Relaxed structures from a DFT study of gaseous AlI3; name: aluminium triiodide

They can include metastable forms and fragments. An ion may have rearranged or come apart. Learned potentials proposed many of the starting structures.

The cation of AlI3 (1 Al and 3 I atoms, charge +1, doublet), relaxed in ωB97X-D3(BJ):
4
pbc="F F F"
Al -0.071 -0.128 0.306
I 0.531 -0.933 -1.949
I 0.129 2.078 -0.786
I -0.589 -1.017 2.429

The anion of AlI3 (1 Al and 3 I atoms, charge -1, doublet), relaxed in ωB97X-D3(BJ):
4
pbc="F F F"
Al 0.669 0.038 0.204
I 0.407 -1.471 -1.855
I -0.256 2.352 -0.411
I -0.82 -0.918 2.062
